Relaxed surfaces of MoHfCo2Si2 (P21/m)

Miller indices refer to the conventional cell with roughly a = 6.2 Å, b = 3.6 Å, c = 7.0 Å, beta = 90.5°. A slab's termination, or an adsorbate's site, needn't be the most stable one. Unless it was free, the lattice is the bulk crystal's, which may come from another functional.

A (112) slab (32 Co, 16 Hf, 16 Mo and 32 Si atoms), relaxed in RPBE:
96
Lattice="10.3145 0 0 5.0224 13.5321 0 0 0 23.3557" pbc="T T F"
Si 6.71 3.381 7.634
Si 2.766 6.348 7.623
Si 4.063 10.147 7.634
Si 10.435 13.114 7.623
Co 8.892 2.631 7.669
Co 6.246 9.397 7.669
Hf 1.242 1.583 7.921
Hf 8.911 8.349 7.921
Mo 4.99 5.248 8.15
Mo 12.659 12.015 8.15
Co 10.876 6.356 8.21
Co 8.23 13.122 8.21
Co 2.416 4.105 8.288
Si 10.409 4.15 8.342
Si 7.763 10.916 8.342
Co 10.084 10.871 8.288
Si 9.16 0.494 8.387
Hf 4.387 2.107 8.375
Si 6.514 7.26 8.387
Hf 12.055 8.873 8.375
Co 6.887 1.15 8.614
Mo 8.061 5.311 8.581
Co 4.241 7.916 8.614
Mo 5.415 12.077 8.581
Co 6.222 3.534 9.927
Co 13.891 10.3 9.927
Si 2.695 0.717 10.097
Si 3.998 4.186 10.092
Si 10.364 7.483 10.097
Si 11.667 10.952 10.092
Hf 8.755 2.627 10.154
Mo 2.379 6.257 10.203
Hf 6.109 9.393 10.154
Mo 10.048 13.023 10.203
Co 0.433 0.574 10.445
Co 8.102 7.34 10.445
Co 10.01 5.251 10.498
Co 7.364 12.017 10.498
Mo 5.49 6.209 10.624
Mo 13.159 12.975 10.624
Hf 1.575 3.196 10.715
Hf 9.243 9.962 10.715
Si 6.431 1.41 10.943
Si 3.784 8.176 10.943
Si 7.771 5.059 11.028
Si 5.125 11.825 11.028
Co 4.21 2.137 11.133
Co 11.878 8.903 11.133
Co 3.459 4.63 12.223
Co 11.127 11.396 12.223
Si 10.212 1.707 12.327
Si 7.566 8.473 12.327
Si 11.553 5.356 12.413
Si 8.906 12.122 12.413
Hf 6.094 3.57 12.64
Hf 13.762 10.336 12.64
Mo 2.178 0.557 12.731
Mo 9.847 7.323 12.731
Co 7.973 1.515 12.858
Co 7.235 6.192 12.911
Co 5.327 8.281 12.858
Co 14.904 12.958 12.911
Mo 5.289 0.509 13.152
Hf 9.228 4.139 13.201
Mo 12.958 7.275 13.152
Hf 6.582 10.905 13.201
Si 3.67 2.58 13.264
Si 4.973 6.049 13.258
Si 11.339 9.346 13.264
Si 12.642 12.815 13.258
Co 1.446 3.232 13.429
Co 9.115 9.998 13.429
Co 11.096 5.616 14.742
Co 8.45 12.382 14.742
Mo 9.922 1.456 14.775
Mo 7.276 8.222 14.775
Si 7.574 2.616 15.014
Hf 3.282 4.66 14.981
Si 8.823 6.272 14.968
Si 4.928 9.382 15.014
Hf 10.95 11.426 14.981
Si 6.177 13.038 14.968
Co 7.107 0.41 15.146
Co 5.253 2.661 15.068
Co 4.461 7.176 15.146
Co 12.921 9.427 15.068
Mo 2.678 1.518 15.206
Mo 10.347 8.284 15.206
Hf 6.426 5.183 15.435
Hf 14.095 11.949 15.435
Si 4.902 0.418 15.733
Si 11.274 3.385 15.722
Co 9.091 4.135 15.687
Si 12.571 7.184 15.733
Si 8.627 10.151 15.722
Co 6.445 10.901 15.687

A (112) slab with N added as an adsorbate (32 Co, 16 Hf, 16 Mo, 1 N and 32 Si atoms), relaxed in RPBE with the first 54 atoms held:
97
Lattice="10.3145 0 0 5.0224 13.5321 0 0 0 23.3557" pbc="T T F"
Co 8.892 2.631 6.419
Si 6.71 3.381 6.384
Si 2.766 6.348 6.373
Co 6.246 9.397 6.419
Si 4.063 10.147 6.384
Si 10.435 13.114 6.373
Hf 1.242 1.583 6.671
Hf 8.911 8.349 6.671
Mo 4.99 5.248 6.9
Mo 12.659 12.015 6.9
Co 2.416 4.105 7.038
Co 10.876 6.356 6.96
Co 10.084 10.871 7.038
Co 8.23 13.122 6.96
Si 9.16 0.494 7.137
Hf 4.387 2.107 7.125
Si 10.409 4.15 7.092
Si 6.514 7.26 7.137
Hf 12.055 8.873 7.125
Si 7.763 10.916 7.092
Mo 8.061 5.311 7.331
Mo 5.415 12.077 7.331
Co 6.887 1.15 7.364
Co 4.241 7.916 7.364
Co 6.222 3.534 8.677
Co 13.891 10.3 8.677
Si 2.695 0.717 8.847
Si 3.998 4.186 8.842
Si 10.364 7.483 8.847
Si 11.667 10.952 8.842
Hf 8.755 2.627 8.904
Hf 6.109 9.393 8.904
Mo 2.379 6.257 8.953
Mo 10.048 13.023 8.953
Co 0.433 0.574 9.195
Co 10.01 5.251 9.248
Co 8.102 7.34 9.195
Co 7.364 12.017 9.248
Mo 5.49 6.209 9.374
Mo 13.159 12.975 9.374
Hf 1.575 3.196 9.465
Hf 9.243 9.962 9.465
Si 6.431 1.41 9.693
Si 3.784 8.176 9.693
Si 7.771 5.059 9.778
Si 5.125 11.825 9.778
Co 4.21 2.137 9.883
Co 11.878 8.903 9.883
Co 3.459 4.63 10.973
Co 11.127 11.396 10.973
Si 10.212 1.707 11.077
Si 7.566 8.473 11.077
Si 11.553 5.356 11.163
Si 8.906 12.122 11.163
Hf 6.082 3.579 11.382
Hf 13.767 10.333 11.389
Mo 2.177 0.554 11.471
Mo 9.85 7.324 11.495
Co 7.976 1.516 11.596
Co 5.329 8.282 11.597
Co 14.905 12.983 11.643
Co 7.226 6.196 11.654
Mo 5.293 0.513 11.893
Hf 9.225 4.138 11.938
Mo 12.946 7.276 11.909
Hf 6.583 10.91 11.943
Si 3.662 2.571 12.009
Si 4.966 6.053 12.007
Si 11.346 9.357 12.039
Si 12.657 12.809 12.048
Co 1.441 3.23 12.176
Co 9.105 9.989 12.168
Mo 9.887 1.467 13.518
Co 11.074 5.599 13.479
Mo 7.269 8.213 13.517
Co 8.411 12.407 13.485
Si 7.552 2.664 13.731
Hf 3.277 4.638 13.728
Si 8.794 6.251 13.714
Si 4.942 9.38 13.724
Si 6.15 13.04 13.691
Co 5.23 2.667 13.817
Hf 10.961 11.439 13.836
Co 7.073 0.506 13.861
Co 4.44 7.182 13.886
Mo 10.309 8.235 13.933
Co 12.941 9.321 13.894
Mo 2.657 1.52 13.961
Hf 6.396 5.191 14.194
Hf 14.088 11.952 14.317
Co 9.085 4.131 14.439
Si 8.6 10.147 14.445
Co 6.443 10.905 14.433
Si 4.876 0.427 14.468
Si 11.261 3.383 14.473
Si 12.55 7.118 14.477
N 12.545 10.817 14.924

A (112) slab with N added as an adsorbate (32 Co, 16 Hf, 16 Mo, 1 N and 32 Si atoms), relaxed in RPBE with the first 54 atoms held:
97
Lattice="10.3145 0 0 5.0224 13.5321 0 0 0 23.3557" pbc="T T F"
Co 8.892 2.631 6.419
Si 6.71 3.381 6.384
Si 2.766 6.348 6.373
Co 6.246 9.397 6.419
Si 4.063 10.147 6.384
Si 10.435 13.114 6.373
Hf 1.242 1.583 6.671
Hf 8.911 8.349 6.671
Mo 4.99 5.248 6.9
Mo 12.659 12.015 6.9
Co 2.416 4.105 7.038
Co 10.876 6.356 6.96
Co 10.084 10.871 7.038
Co 8.23 13.122 6.96
Si 9.16 0.494 7.137
Hf 4.387 2.107 7.125
Si 10.409 4.15 7.092
Si 6.514 7.26 7.137
Hf 12.055 8.873 7.125
Si 7.763 10.916 7.092
Mo 8.061 5.311 7.331
Mo 5.415 12.077 7.331
Co 6.887 1.15 7.364
Co 4.241 7.916 7.364
Co 6.222 3.534 8.677
Co 13.891 10.3 8.677
Si 2.695 0.717 8.847
Si 3.998 4.186 8.842
Si 10.364 7.483 8.847
Si 11.667 10.952 8.842
Hf 8.755 2.627 8.904
Hf 6.109 9.393 8.904
Mo 2.379 6.257 8.953
Mo 10.048 13.023 8.953
Co 0.433 0.574 9.195
Co 10.01 5.251 9.248
Co 8.102 7.34 9.195
Co 7.364 12.017 9.248
Mo 5.49 6.209 9.374
Mo 13.159 12.975 9.374
Hf 1.575 3.196 9.465
Hf 9.243 9.962 9.465
Si 6.431 1.41 9.693
Si 3.784 8.176 9.693
Si 7.771 5.059 9.778
Si 5.125 11.825 9.778
Co 4.21 2.137 9.883
Co 11.878 8.903 9.883
Co 3.459 4.63 10.973
Co 11.127 11.396 10.973
Si 10.212 1.707 11.077
Si 7.566 8.473 11.077
Si 11.553 5.356 11.163
Si 8.906 12.122 11.163
Hf 6.052 3.601 11.348
Mo 2.217 0.547 11.417
Hf 13.763 10.342 11.4
Mo 9.842 7.319 11.477
Co 7.98 1.515 11.618
Co 5.32 8.275 11.605
Co 7.221 6.2 11.653
Co 14.914 13.042 11.7
Mo 5.292 0.522 11.906
Hf 9.217 4.139 11.947
Mo 12.954 7.268 11.901
Hf 6.587 10.883 11.909
Si 3.641 2.569 12.007
Si 4.955 6.051 12.006
Si 11.342 9.336 12.011
Si 12.644 12.819 12.033
Co 1.407 3.208 12.162
Co 9.122 9.994 12.178
Co 11.078 5.594 13.493
Mo 7.286 8.218 13.525
Co 8.465 12.364 13.476
Si 7.441 2.71 13.613
Si 6.214 13.033 13.582
Hf 3.244 4.627 13.729
Si 8.816 6.264 13.723
Hf 10.972 11.404 13.724
Mo 9.712 1.343 13.756
Co 5.175 2.656 13.822
Si 4.938 9.344 13.766
Co 12.914 9.374 13.821
Co 4.454 7.152 13.901
Co 7.118 0.436 13.961
Mo 2.645 1.516 13.973
Mo 10.345 8.265 13.952
Hf 6.392 5.228 14.19
Hf 14.162 11.87 14.267
Co 9.038 4.115 14.411
Co 6.455 10.901 14.389
Si 4.886 0.404 14.469
Si 11.22 3.338 14.456
Si 12.56 7.151 14.487
Si 8.642 10.148 14.469
N 8.782 0.249 14.95
